Relaxed point defects in YZnAsO (R-3m)

Each is one defect in a periodic cell, named by the atoms that it adds and removes. Nearby atoms may have rearranged, and its site needn't be the most stable one. Unless it was free, the lattice is the bulk crystal's, which may come from another functional.

One interstitial Zn atom (As14O14Y14Zn15, charge +2), loosely relaxed in r2SCAN+rVV10:
57
Lattice="-9.8377 -3.4079 0 -7.8702 6.8158 0 -1.9675 -1.136 -10.2604" pbc="T T T"
O -9.85 -3.403 -9.403
O -15.737 -0.014 -9.438
O -11.812 0.033 -9.401
O -7.866 -0.007 -9.415
O -3.92 -0.015 -9.399
O -13.768 3.419 -9.4
O -9.836 3.42 -9.41
Y -11.802 -2.253 -8.878
Y -7.882 -2.274 -8.892
Y -17.699 1.121 -8.912
Y -13.792 1.144 -8.909
Y -9.829 1.135 -8.894
Y -5.884 1.125 -8.916
Y -11.798 4.537 -8.914
As -13.757 -1.056 -6.893
As -9.828 -1.125 -6.861
As -15.826 2.237 -6.897
As -7.801 2.214 -6.9
As -5.892 -1.148 -6.823
As -11.802 2.282 -6.818
As -9.828 5.682 -6.818
Zn -3.929 0.138 -6.099
Zn -13.902 3.332 -6.105
Zn -9.7 3.354 -6.105
Zn -9.833 -3.362 -5.964
Zn -11.776 -0.002 -5.963
Zn -7.875 -0.011 -5.96
Zn -5.902 3.408 -5.995
Zn -11.81 4.536 -5.123
Zn -13.813 -1.133 -4.299
Zn -9.839 -1.133 -4.276
Zn -15.743 2.232 -4.304
Zn -7.863 2.292 -4.309
Zn -6.044 -1.076 -4.163
Zn -11.819 2.126 -4.157
Zn -9.712 5.756 -4.166
As -9.753 -3.372 -3.37
As -11.825 -0.086 -3.371
As -3.94 -0.009 -3.447
As -7.94 0.068 -3.366
As -13.784 3.41 -3.444
As -9.851 3.419 -3.445
As -5.914 3.407 -3.403
Y -7.875 -2.252 -1.352
Y -13.774 1.12 -1.386
Y -9.852 1.146 -1.352
Y -5.909 1.142 -1.371
Y -1.945 1.126 -1.356
Y -7.852 4.549 -1.375
Y -11.808 4.554 -1.351
O -5.9 -1.144 -0.856
O -3.925 2.243 -0.866
O -15.724 2.272 -0.86
O -11.815 2.288 -0.868
O -9.837 5.668 -0.865
O -9.839 -1.121 -0.826
O -7.873 2.283 -0.849

O in place of one As atom (As13O15Y14Zn14, charge +1), loosely relaxed in r2SCAN+rVV10:
56
Lattice="-9.8377 -3.4079 0 -7.8702 6.8158 0 -1.9675 -1.136 -10.2604" pbc="T T T"
O -9.868 -3.435 -9.39
O -15.744 0.004 -9.428
O -11.804 -0.014 -9.414
O -7.878 0.009 -9.401
O -3.886 -0.022 -9.391
O -13.775 3.416 -9.416
O -9.844 3.469 -9.389
Y -11.794 -2.283 -8.891
Y -7.854 -2.275 -8.869
Y -17.706 1.13 -8.899
Y -13.772 1.134 -8.879
Y -9.851 1.123 -8.864
Y -5.908 1.151 -8.875
Y -11.818 4.543 -8.913
O -9.821 5.698 -6.944
As -13.681 -1.194 -6.84
As -9.835 -1.224 -6.836
As -5.815 -1.092 -6.849
As -15.824 2.219 -6.835
As -7.943 2.338 -6.845
As -11.787 2.381 -6.841
Zn -10.112 -3.586 -6.125
Zn -3.62 -0.159 -6.13
Zn -9.847 3.785 -6.132
Zn -7.863 0.017 -6.006
Zn -11.743 0.074 -6.015
Zn -5.865 3.323 -6.021
Zn -13.845 3.433 -6.023
Zn -13.757 -1.115 -4.265
Zn -9.841 -1.116 -4.259
Zn -5.917 -1.142 -4.265
Zn -15.737 2.237 -4.258
Zn -11.835 2.279 -4.26
Zn -7.847 2.267 -4.269
Zn -9.843 5.685 -3.906
As -9.826 -3.394 -3.483
As -3.95 0.016 -3.489
As -9.835 3.399 -3.497
As -11.805 0.014 -3.396
As -7.866 0.007 -3.403
As -13.79 3.416 -3.4
As -5.896 3.396 -3.389
Y -7.867 -2.268 -1.376
Y -13.767 1.135 -1.398
Y -9.836 1.135 -1.38
Y -5.912 1.148 -1.367
Y -1.96 1.152 -1.376
Y -11.826 4.537 -1.384
Y -7.859 4.551 -1.375
O -15.746 2.27 -0.854
O -9.85 5.678 -0.87
O -9.828 -1.142 -0.849
O -5.91 -1.136 -0.832
O -3.919 2.244 -0.833
O -11.788 2.28 -0.843
O -7.883 2.299 -0.825

O in place of one Y atom (As14O15Y13Zn14, charge -1), loosely relaxed in r2SCAN+rVV10:
56
Lattice="-9.8377 -3.4079 0 -7.8702 6.8158 0 -1.9675 -1.136 -10.2604" pbc="T T T"
O -14.162 3.181 -9.479
O -9.379 3.167 -9.508
O -9.823 -3.357 -9.415
O -15.739 0.004 -9.445
O -11.808 -0.022 -9.428
O -7.88 0.001 -9.438
O -3.949 0.41 -9.444
Y -9.797 1.12 -8.951
Y -11.829 -2.258 -8.929
Y -7.865 -2.272 -8.915
Y -17.661 1.135 -8.95
Y -13.79 1.124 -8.949
Y -5.909 1.155 -8.931
O -11.512 4.416 -7.69
As -11.717 2.623 -7.152
As -10.05 5.451 -7.084
As -5.869 -1.151 -6.894
As -9.938 -1.059 -6.841
As -13.766 -1.01 -6.82
As -7.785 2.165 -6.82
As -15.846 2.275 -6.81
Zn -7.848 -0.118 -5.968
Zn -3.948 0.075 -6.025
Zn -13.8 3.38 -6.027
Zn -9.799 -3.284 -5.922
Zn -11.854 0.065 -5.898
Zn -9.651 3.278 -5.912
Zn -5.931 3.415 -5.925
Zn -11.8 2.331 -4.453
Zn -9.924 5.61 -4.436
Zn -5.924 -1.129 -4.326
Zn -9.878 -1.108 -4.202
Zn -7.848 2.232 -4.226
Zn -15.758 2.3 -4.203
Zn -3.972 2.271 -4.223
As -9.94 -3.416 -3.476
As -7.885 -0.021 -3.397
As -3.941 -0.001 -3.443
As -11.843 0.068 -3.437
As -13.745 3.421 -3.439
As -9.848 3.39 -3.412
As -5.933 3.438 -3.361
Y -7.83 -2.227 -1.382
Y -9.85 1.101 -1.398
Y -13.781 1.154 -1.409
Y -5.927 1.157 -1.407
Y -1.991 1.049 -1.27
Y -11.762 4.573 -1.305
Y -7.915 4.568 -1.305
O -9.832 5.657 -0.952
O -9.801 -1.178 -0.907
O -5.921 -1.062 -0.895
O -11.773 2.211 -0.906
O -7.936 2.201 -0.909
O -3.994 2.271 -0.905
O -15.692 2.381 -0.916

O in place of one Y atom (As14O15Y13Zn14, charge -3), loosely relaxed in r2SCAN+rVV10:
56
Lattice="-9.8377 -3.4079 0 -7.8702 6.8158 0 -1.9675 -1.136 -10.2604" pbc="T T T"
O -11.801 -0.146 -9.531
O -15.734 0.036 -9.452
O -3.975 0.497 -9.467
O -14.26 3.203 -9.537
O -9.335 3.221 -9.531
O -9.804 -3.339 -9.435
O -7.9 0.048 -9.438
Y -13.699 1.176 -8.959
Y -11.809 -2.259 -8.915
Y -7.903 -2.217 -8.911
Y -17.639 1.188 -8.915
Y -9.904 1.198 -8.936
Y -5.949 1.217 -8.91
O -11.811 2.13 -8.283
As -5.864 -1.054 -6.98
As -9.84 5.735 -6.973
As -13.722 -0.986 -6.808
As -9.884 -1.005 -6.846
As -15.747 2.342 -6.826
As -7.854 2.334 -6.832
As -11.808 2.461 -6.497
Zn -3.904 0.087 -6.155
Zn -9.887 -3.323 -6.072
Zn -7.818 0.03 -6.078
Zn -15.737 0.074 -6
Zn -9.769 3.549 -6.024
Zn -13.834 3.566 -6.046
Zn -11.793 0.164 -5.819
Zn -5.867 -1.074 -4.382
Zn -9.853 5.746 -4.372
Zn -13.843 -1.108 -4.257
Zn -9.824 -1.124 -4.3
Zn -15.774 2.306 -4.276
Zn -7.882 2.276 -4.294
Zn -11.791 2.213 -3.685
As -9.859 -3.376 -3.419
As -7.855 0.007 -3.446
As -3.938 0.031 -3.444
As -13.781 3.474 -3.436
As -9.803 3.478 -3.426
As -5.948 3.465 -3.369
As -11.821 -0.12 -3.289
Y -7.822 -2.221 -1.412
Y -9.808 1.057 -1.427
Y -13.803 1.156 -1.392
Y -5.95 1.206 -1.399
Y -1.977 1.089 -1.275
Y -11.774 4.635 -1.316
Y -7.916 4.622 -1.31
O -9.771 -1.228 -0.905
O -5.933 -0.993 -0.91
O -11.742 2.236 -0.949
O -7.956 2.25 -0.908
O -4.046 2.31 -0.881
O -15.656 2.403 -0.902
O -9.849 5.698 -0.918

O in place of one Y atom (As14O15Y13Zn14, charge -5), loosely relaxed in r2SCAN+rVV10:
56
Lattice="-9.8377 -3.4079 0 -7.8702 6.8158 0 -1.9675 -1.136 -10.2604" pbc="T T T"
O -15.703 -0.137 -9.373
O -11.757 0.029 -9.384
O -7.876 0.035 -9.377
O -3.88 0.448 -9.425
O -9.364 3.2 -9.414
O -9.881 -3.239 -9.33
O -13.692 3.426 -9.342
Y -7.758 -2.422 -8.951
Y -17.538 1.229 -8.979
Y -13.837 1.282 -8.956
Y -11.784 -2.176 -8.865
Y -5.877 1.113 -8.897
Y -9.773 1.152 -8.861
As -5.833 -1.117 -6.908
As -11.74 2.262 -6.868
As -9.783 5.694 -6.94
As -13.723 -1.062 -6.782
As -9.747 -1.106 -6.802
As -15.697 2.288 -6.779
As -7.791 2.312 -6.764
Zn -3.858 0.016 -6.093
Zn -13.661 3.454 -6.111
Zn -9.811 3.466 -6.086
Zn -9.842 -3.386 -5.987
Zn -7.75 0.024 -5.978
Zn -15.679 0.037 -5.894
Zn -11.728 0.04 -5.939
Zn -5.844 -1.069 -4.347
Zn -11.728 2.244 -4.302
Zn -9.76 5.707 -4.325
Zn -13.738 -1.116 -4.206
Zn -9.81 -1.079 -4.228
Zn -15.692 2.342 -4.195
Zn -7.824 2.301 -4.197
As -13.674 3.479 -3.467
As -9.79 -3.342 -3.389
As -7.802 0.009 -3.363
As -3.872 0.011 -3.439
As -9.81 3.446 -3.412
As -11.791 0.022 -3.297
As -5.848 3.486 -3.312
Y -9.755 1.099 -1.356
Y -5.857 1.226 -1.351
Y -7.65 -2.289 -1.27
Y -1.919 1.121 -1.256
Y -13.732 1.452 -1.287
Y -11.765 4.584 -1.226
Y -7.94 4.587 -1.236
O -9.709 -1.116 -0.853
O -5.781 -0.926 -0.881
O -11.594 2.248 -0.887
O -3.942 2.188 -0.855
O -15.908 2.322 -0.946
O -9.793 5.74 -0.949
O -7.881 2.236 -0.848
O -13.801 3.392 -0.056

O in place of one Y atom (As14O15Y13Zn14, charge -2, atomic moments summing to 0.6 μB), loosely relaxed in r2SCAN+rVV10:
56
Lattice="-9.8377 -3.4079 0 -7.8702 6.8158 0 -1.9675 -1.136 -10.2604" pbc="T T T"
O -3.961 0.446 -9.454
O -9.322 3.135 -9.521
O -14.176 3.177 -9.479
O -9.816 -3.352 -9.411
O -15.735 0.006 -9.429
O -11.811 -0.032 -9.425
O -7.887 -0.001 -9.427
Y -11.829 -2.266 -8.908
Y -7.867 -2.27 -8.898
Y -17.652 1.147 -8.929
Y -13.783 1.127 -8.927
Y -9.803 1.107 -8.935
Y -5.92 1.161 -8.919
O -11.425 4.34 -7.844
As -11.702 2.598 -7.156
As -10.075 5.505 -7.085
As -5.883 -1.143 -6.892
As -9.946 -1.101 -6.825
As -13.761 -1.021 -6.796
As -7.815 2.199 -6.804
As -15.805 2.282 -6.805
Zn -13.759 3.39 -6.054
Zn -9.925 -3.419 -5.996
Zn -7.852 -0.11 -6.002
Zn -3.95 0.058 -6.032
Zn -11.833 0.129 -5.944
Zn -9.69 3.338 -5.906
Zn -5.928 3.421 -5.936
Zn -11.798 2.315 -4.433
Zn -9.912 5.633 -4.403
Zn -5.936 -1.122 -4.325
Zn -13.806 -1.133 -4.214
Zn -9.878 -1.136 -4.241
Zn -7.863 2.237 -4.223
Zn -15.756 2.316 -4.233
As -9.916 -3.414 -3.456
As -7.899 -0.018 -3.398
As -3.952 -0.002 -3.428
As -11.83 0.05 -3.423
As -13.739 3.423 -3.438
As -9.854 3.401 -3.401
As -5.939 3.447 -3.357
Y -7.831 -2.229 -1.382
Y -9.851 1.099 -1.396
Y -13.772 1.158 -1.399
Y -5.935 1.158 -1.402
Y -1.987 1.062 -1.275
Y -11.764 4.574 -1.3
Y -7.911 4.582 -1.296
O -9.794 -1.177 -0.892
O -5.921 -1.057 -0.887
O -11.767 2.209 -0.892
O -7.939 2.194 -0.9
O -4.013 2.275 -0.897
O -15.675 2.386 -0.901
O -9.839 5.666 -0.94

O in place of one Zn atom (As14O15Y14Zn13, charge -2), loosely relaxed in r2SCAN+rVV10:
56
Lattice="-9.8377 -3.4079 0 -7.8702 6.8158 0 -1.9675 -1.136 -10.2604" pbc="T T T"
O -9.803 -3.339 -9.493
O -11.811 0.106 -9.514
O -3.978 0.172 -9.455
O -9.85 3.405 -9.458
O -15.787 0.033 -9.425
O -7.845 0.025 -9.437
O -13.764 3.453 -9.445
Y -11.813 -2.189 -8.97
Y -7.869 -2.236 -8.915
Y -9.823 1.141 -8.938
Y -17.726 1.22 -8.927
Y -13.803 1.173 -8.905
Y -5.915 1.192 -8.899
Y -11.817 4.673 -8.883
As -1.973 -0.957 -7.102
As -13.767 -1.108 -6.859
As -9.852 -1.135 -6.885
As -5.892 -1.046 -6.858
As -15.768 2.34 -6.885
As -11.84 2.308 -6.924
As -7.891 2.329 -6.842
Zn -9.881 3.632 -6.452
Zn -11.792 0.037 -6.023
Zn -7.912 0.027 -6.016
Zn -15.709 0.078 -6.022
Zn -13.79 3.486 -6.032
Zn -9.943 -3.447 -5.931
Zn -3.831 -0.01 -5.93
Zn -11.786 2.229 -4.333
Zn -7.768 2.194 -4.254
Zn -9.848 -1.219 -4.22
Zn -5.824 -1.087 -4.195
Zn -3.932 2.19 -4.199
Zn -15.766 2.353 -4.222
As -9.753 3.397 -3.928
As -9.958 -3.504 -3.451
As -3.776 -0.094 -3.438
As -11.807 -0.003 -3.425
As -7.864 -0.049 -3.424
As -13.711 3.413 -3.446
As -5.873 3.445 -3.438
O -9.858 3.576 -2.021
Y -7.885 -2.242 -1.457
Y -9.839 1.345 -1.507
Y -5.855 1.134 -1.446
Y -13.803 1.172 -1.406
Y -1.959 1.21 -1.432
Y -11.747 4.589 -1.401
Y -7.941 4.569 -1.416
O -9.823 -1.111 -0.898
O -5.895 -1.095 -0.875
O -15.736 2.326 -0.871
O -11.916 2.271 -0.854
O -7.767 2.25 -0.887
O -3.963 2.326 -0.877
O -9.817 5.884 -0.773

O in place of one Zn atom (As14O15Y14Zn13, charge -4), loosely relaxed in r2SCAN+rVV10:
56
Lattice="-9.8377 -3.4079 0 -7.8702 6.8158 0 -1.9675 -1.136 -10.2604" pbc="T T T"
O -9.824 -3.3 -9.477
O -7.77 -0.18 -9.468
O -11.786 -0.023 -9.446
O -3.905 -0.028 -9.43
O -15.578 0.081 -9.393
O -9.897 3.337 -9.398
O -13.737 3.403 -9.435
Y -9.646 1.124 -8.987
Y -5.987 1.211 -8.95
Y -7.865 -2.353 -8.944
Y -11.755 -2.292 -8.94
Y -13.677 1.138 -8.912
Y -7.851 4.313 -8.949
Y -11.729 4.505 -8.886
As -9.642 5.6 -7.101
As -13.729 -1.169 -6.887
As -9.787 -1.18 -6.866
As -5.874 -1.162 -6.881
As -15.721 2.248 -6.863
As -11.707 2.25 -6.862
As -7.869 2.254 -6.814
Zn -3.716 -0.143 -6.412
Zn -11.738 -0.015 -6.02
Zn -7.849 -0.017 -6.003
Zn -13.712 3.353 -6.025
Zn -5.877 3.39 -6.032
Zn -9.883 -3.463 -5.922
Zn -9.818 3.542 -5.915
Zn -6.027 -1.165 -4.287
Zn -13.827 -1.015 -4.316
Zn -9.87 -1.212 -4.194
Zn -11.707 2.274 -4.205
Zn -7.963 2.321 -4.182
Zn -15.798 2.352 -4.222
As -4.054 0.075 -3.938
As -9.983 -3.487 -3.433
As -11.84 -0.006 -3.414
As -7.935 0.032 -3.417
As -13.744 3.398 -3.43
As -5.938 3.464 -3.424
As -9.858 3.611 -3.436
O -3.785 -0.073 -2.087
Y -7.878 -2.248 -1.428
Y -1.95 1.036 -1.377
Y -9.858 1.154 -1.421
Y -5.727 1.167 -1.439
Y -7.752 4.436 -1.362
Y -11.743 4.604 -1.397
Y -13.844 1.097 -1.349
O -5.915 -1.246 -0.901
O -9.83 -1.13 -0.884
O -7.921 2.15 -0.919
O -11.757 2.281 -0.866
O -3.761 2.304 -0.886
O -15.725 2.391 -0.874
O -9.687 5.588 -0.787

As in place of one O atom (As15O13Y14Zn14, charge -1), loosely relaxed in r2SCAN+rVV10:
56
Lattice="-9.8377 -3.4079 0 -7.8702 6.8158 0 -1.9675 -1.136 -10.2604" pbc="T T T"
O -14.528 2.99 -9.531
O -9.922 -3.376 -9.422
O -15.713 -0.057 -9.427
O -11.752 0.039 -9.436
O -7.846 0.005 -9.428
O -9.395 3.287 -9.422
O -3.882 0.212 -9.341
Y -7.988 -2.274 -8.911
Y -11.777 -2.175 -8.872
Y -13.782 1.074 -8.918
Y -5.915 1.144 -8.877
Y -17.559 1.17 -8.901
Y -9.777 1.169 -8.908
Y -11.603 4.842 -8.431
As -11.778 2.317 -6.988
As -13.759 -1.117 -6.858
As -9.823 -1.081 -6.858
As -5.914 -1.108 -6.888
As -7.816 2.3 -6.856
As -15.732 2.284 -6.801
As -9.696 5.768 -6.729
Zn -13.745 3.419 -6.089
Zn -15.705 0.016 -5.996
Zn -11.804 0.06 -6.049
Zn -7.863 0.058 -6.001
Zn -9.794 3.419 -6.002
Zn -9.728 -3.304 -5.889
Zn -3.915 0.032 -5.936
Zn -11.815 2.285 -4.358
Zn -13.753 -1.169 -4.293
Zn -9.839 -1.151 -4.253
Zn -5.918 -1.159 -4.258
Zn -15.841 2.204 -4.263
Zn -7.879 2.265 -4.294
Zn -9.85 5.659 -4.088
As -11.804 0.021 -3.481
As -13.851 3.348 -3.528
As -9.857 3.371 -3.46
As -7.875 -0.003 -3.444
As -3.966 -0.014 -3.414
As -5.875 3.351 -3.412
As -9.863 -3.4 -3.338
Y -7.955 -2.239 -1.401
Y -11.794 -2.083 -1.362
Y -13.75 1.088 -1.418
Y -5.879 1.106 -1.398
Y -9.796 1.195 -1.408
Y -12.212 4.314 -1.404
Y -7.584 4.444 -1.359
O -6.089 -1.078 -0.909
O -9.83 -1.043 -0.863
O -11.811 2.095 -0.917
O -7.808 2.217 -0.884
O -15.57 2.347 -0.887
O -3.941 2.285 -0.86
As -9.968 5.495 -0.716

As in place of one Y atom (As15O14Y13Zn14, charge -2), loosely relaxed in r2SCAN+rVV10:
56
Lattice="-9.8377 -3.4079 0 -7.8702 6.8158 0 -1.9675 -1.136 -10.2604" pbc="T T T"
O -14.165 3.156 -9.473
O -9.768 -3.369 -9.4
O -15.764 0.009 -9.408
O -11.794 -0.04 -9.402
O -7.932 0.016 -9.402
O -4.009 0.41 -9.449
O -9.731 3.301 -9.414
As -10.946 4.883 -9.175
Y -11.807 -2.335 -8.893
Y -7.857 -2.276 -8.876
Y -13.797 1.097 -8.882
Y -9.883 1.094 -8.863
Y -17.704 1.217 -8.9
Y -5.973 1.169 -8.882
As -5.899 -1.127 -6.899
As -11.816 2.277 -6.884
As -13.777 -1.137 -6.813
As -9.856 -1.14 -6.82
As -15.744 2.252 -6.801
As -7.904 2.284 -6.836
As -9.841 5.668 -6.798
Zn -13.75 3.44 -6.096
Zn -9.829 -3.41 -5.999
Zn -11.821 0.049 -5.994
Zn -7.839 -0.011 -6.015
Zn -3.955 -0.011 -6.024
Zn -9.883 3.397 -5.992
Zn -5.92 3.388 -5.99
Zn -13.787 -1.159 -4.252
Zn -9.861 -1.136 -4.253
Zn -5.929 -1.139 -4.318
Zn -11.833 2.214 -4.308
Zn -7.9 2.261 -4.257
Zn -15.732 2.269 -4.249
Zn -9.868 5.655 -4.187
As -9.846 -3.409 -3.388
As -11.827 -0.036 -3.355
As -7.888 -0.006 -3.394
As -3.961 -0.011 -3.381
As -13.76 3.413 -3.406
As -9.873 3.378 -3.383
As -5.925 3.406 -3.388
Y -7.856 -2.263 -1.373
Y -13.772 1.127 -1.378
Y -9.84 1.118 -1.367
Y -5.934 1.145 -1.375
Y -7.856 4.551 -1.405
Y -1.952 1.149 -1.318
Y -11.834 4.519 -1.303
O -9.781 -1.137 -0.87
O -5.929 -1.072 -0.868
O -11.784 2.179 -0.863
O -15.706 2.285 -0.864
O -4.042 2.292 -0.862
O -9.844 5.636 -0.886
O -7.905 2.267 -0.841

As in place of one Y atom (As15O14Y13Zn14, charge -4), loosely relaxed in r2SCAN+rVV10:
56
Lattice="-9.8377 -3.4079 0 -7.8702 6.8158 0 -1.9675 -1.136 -10.2604" pbc="T T T"
O -8.377 2.566 -9.81
O -13.932 -2.343 -9.526
O -14.16 3.145 -9.474
O -9.799 -3.351 -9.39
O -8.02 -0.126 -9.383
O -11.797 -0.025 -9.379
O -15.702 0.125 -9.394
As -10.914 4.82 -9.286
Y -6.204 1.343 -8.958
Y -11.873 -2.278 -8.867
Y -7.887 -2.322 -8.883
Y -13.767 1.082 -8.882
Y -9.819 1.126 -8.882
Y -17.692 1.161 -8.934
As -5.906 -1.072 -6.973
As -11.801 2.251 -6.865
As -9.877 5.666 -6.88
As -9.889 -1.129 -6.791
As -15.757 2.268 -6.792
As -13.808 -1.104 -6.739
As -7.941 2.319 -6.733
Zn -13.732 3.48 -6.155
Zn -9.873 -3.425 -5.987
Zn -7.856 -0.015 -6.015
Zn -3.958 0.005 -6.033
Zn -11.847 0.044 -5.907
Zn -9.937 3.45 -5.945
Zn -5.935 3.423 -5.935
Zn -5.943 -1.144 -4.371
Zn -11.839 2.164 -4.264
Zn -9.893 -1.166 -4.225
Zn -15.776 2.29 -4.238
Zn -7.921 2.262 -4.213
Zn -3.982 2.254 -4.211
Zn -9.906 5.655 -4.166
As -13.773 3.406 -3.46
As -9.892 -3.432 -3.365
As -7.906 -0.023 -3.401
As -4.009 -0.014 -3.396
As -9.894 3.374 -3.373
As -11.855 -0.088 -3.277
As -5.955 3.423 -3.345
Y -7.861 -2.228 -1.363
Y -13.813 1.121 -1.349
Y -9.91 1.078 -1.348
Y -6.022 1.165 -1.343
Y -11.845 4.513 -1.316
Y -7.75 4.519 -1.212
Y -1.966 1.111 -1.121
O -9.895 5.597 -1.003
O -9.767 -1.153 -0.858
O -5.93 -1.09 -0.888
O -11.8 2.195 -0.874
O -8.064 2.211 -0.873
O -4.145 2.226 -0.896
O -15.617 2.435 -0.923

As in place of one Y atom (As15O14Y13Zn14, charge -6), loosely relaxed in r2SCAN+rVV10:
56
Lattice="-9.8377 -3.4079 0 -7.8702 6.8158 0 -1.9675 -1.136 -10.2604" pbc="T T T"
O -13.786 -1.46 -9.844
As -4.034 -1.353 -9.668
O -9.849 -3.317 -9.354
O -14.478 2.865 -9.375
O -9.222 3.127 -9.421
O -7.831 -0.054 -9.341
O -11.598 0.015 -9.347
O -15.899 0.053 -9.331
Y -11.826 -2.177 -8.964
Y -13.79 0.784 -8.945
Y -9.725 1.119 -8.87
Y -5.904 1.195 -8.934
Y -7.877 -2.32 -8.807
Y -17.676 1.239 -8.839
Zn -3.945 -0.529 -7.342
As -11.876 2.322 -7.083
As -7.822 2.226 -6.816
As -13.789 -1.38 -6.736
As -9.862 -1.168 -6.739
As -6.073 -1.141 -6.656
As -15.785 2.237 -6.657
As -9.675 5.662 -6.745
Zn -11.873 0.067 -6.146
Zn -9.869 3.347 -6.139
Zn -13.771 3.393 -6.052
Zn -5.864 3.351 -5.944
Zn -7.955 0.051 -5.829
Zn -9.824 -3.38 -5.727
Zn -11.853 2.318 -4.505
Zn -9.874 5.715 -4.261
Zn -5.815 -1.035 -4.186
Zn -3.925 2.076 -4.244
Zn -7.873 2.296 -4.247
Zn -9.884 -1.139 -4.119
Zn -15.76 2.324 -4.106
As -9.89 3.396 -3.577
As -11.875 0.115 -3.522
As -5.893 3.4 -3.374
As -13.727 3.453 -3.373
As -7.893 0.037 -3.316
As -3.835 -0.063 -3.156
As -9.907 -3.406 -3.15
Y -11.799 -1.697 -1.357
Y -7.83 -2.204 -1.333
Y -5.83 1.051 -1.339
Y -13.849 1.199 -1.327
Y -9.767 1.428 -1.313
Y -7.904 4.45 -1.166
Y -11.733 4.4 -1.071
O -9.642 -0.995 -0.906
O -11.909 2.122 -0.918
O -7.666 2.143 -0.862
O -4.151 2.41 -0.888
O -5.945 -1.111 -0.783
O -15.665 2.431 -0.827
O -9.783 3.635 -0.593

As in place of one Y atom (As15O14Y13Zn14, charge -3, atomic moments summing to 0.7 μB), loosely relaxed in r2SCAN+rVV10:
56
Lattice="-9.8377 -3.4079 0 -7.8702 6.8158 0 -1.9675 -1.136 -10.2604" pbc="T T T"
O -14.211 3.125 -9.496
O -9.752 -3.351 -9.374
O -15.754 -0.011 -9.392
O -11.796 -0.022 -9.396
O -7.932 0.021 -9.397
O -3.975 0.412 -9.425
O -9.675 3.293 -9.415
As -10.832 4.979 -9.177
Y -11.779 -2.315 -8.878
Y -7.85 -2.272 -8.884
Y -13.8 1.091 -8.893
Y -9.877 1.109 -8.875
Y -17.699 1.225 -8.881
Y -5.957 1.16 -8.879
As -5.877 -1.137 -6.926
As -11.811 2.274 -6.902
As -13.783 -1.123 -6.812
As -9.842 -1.131 -6.807
As -15.756 2.267 -6.781
As -7.88 2.28 -6.841
As -9.809 5.692 -6.744
Zn -13.741 3.435 -6.102
Zn -11.816 0.049 -5.982
Zn -7.812 -0.014 -6.02
Zn -3.946 -0.004 -6.022
Zn -9.874 3.402 -6.017
Zn -5.918 3.404 -5.962
Zn -9.839 -3.392 -5.922
Zn -5.925 -1.156 -4.331
Zn -13.81 -1.142 -4.251
Zn -11.833 2.199 -4.315
Zn -7.904 2.247 -4.266
Zn -9.867 -1.129 -4.245
Zn -15.762 2.268 -4.233
Zn -9.831 5.699 -4.16
As -7.88 -0.017 -3.404
As -3.987 0.006 -3.422
As -13.776 3.391 -3.428
As -9.875 3.368 -3.435
As -5.953 3.414 -3.362
As -9.816 -3.376 -3.308
As -11.837 -0.054 -3.345
Y -13.777 1.106 -1.359
Y -9.841 1.11 -1.369
Y -5.944 1.151 -1.372
Y -11.889 4.492 -1.355
Y -7.951 4.609 -1.374
Y -7.869 -2.271 -1.339
Y -1.935 1.035 -1.283
O -10.015 5.544 -1.177
O -9.757 -1.111 -0.853
O -5.948 -1.056 -0.875
O -11.79 2.146 -0.873
O -15.657 2.297 -0.843
O -7.919 2.257 -0.843
O -4.047 2.271 -0.847

As in place of one Zn atom (As15O14Y14Zn13, charge +1), loosely relaxed in r2SCAN+rVV10:
56
Lattice="-9.8377 -3.4079 0 -7.8702 6.8158 0 -1.9675 -1.136 -10.2604" pbc="T T T"
O -9.81 -3.388 -9.403
O -15.735 0.002 -9.417
O -11.809 -0.007 -9.399
O -7.879 0.011 -9.395
O -3.952 0.019 -9.416
O -13.772 3.407 -9.399
O -9.827 3.389 -9.409
Y -11.801 -2.287 -8.884
Y -7.861 -2.266 -8.865
Y -17.704 1.134 -8.887
Y -13.774 1.13 -8.88
Y -9.842 1.127 -8.869
Y -5.906 1.142 -8.883
Y -11.8 4.543 -8.896
As -9.839 5.676 -6.985
As -13.765 -1.125 -6.864
As -9.836 -1.131 -6.86
As -5.91 -1.143 -6.866
As -15.728 2.258 -6.86
As -11.813 2.266 -6.855
As -7.852 2.262 -6.862
Zn -9.829 -3.407 -6.097
Zn -3.946 0.01 -6.099
Zn -9.826 3.399 -6.117
Zn -11.795 0.003 -6.013
Zn -7.869 -0.002 -6.01
Zn -13.772 3.416 -6.014
Zn -5.891 3.407 -6.013
Zn -13.744 -1.098 -4.302
Zn -9.85 -1.122 -4.297
Zn -5.928 -1.147 -4.289
Zn -15.733 2.231 -4.296
Zn -11.836 2.29 -4.289
Zn -7.837 2.274 -4.304
As -9.853 5.658 -4.189
As -9.792 -3.386 -3.385
As -11.795 0.026 -3.397
As -7.88 0.01 -3.406
As -3.98 0.036 -3.381
As -13.794 3.419 -3.402
As -9.825 3.359 -3.354
As -5.888 3.391 -3.395
Y -13.771 1.14 -1.376
Y -1.972 1.158 -1.356
Y -7.836 -2.257 -1.342
Y -9.837 1.111 -1.338
Y -5.921 1.15 -1.34
Y -11.816 4.535 -1.337
Y -7.849 4.535 -1.347
O -9.829 -1.146 -0.842
O -5.888 -1.128 -0.831
O -15.734 2.28 -0.842
O -11.802 2.272 -0.841
O -7.873 2.263 -0.835
O -3.945 2.273 -0.845
O -9.833 5.68 -0.847
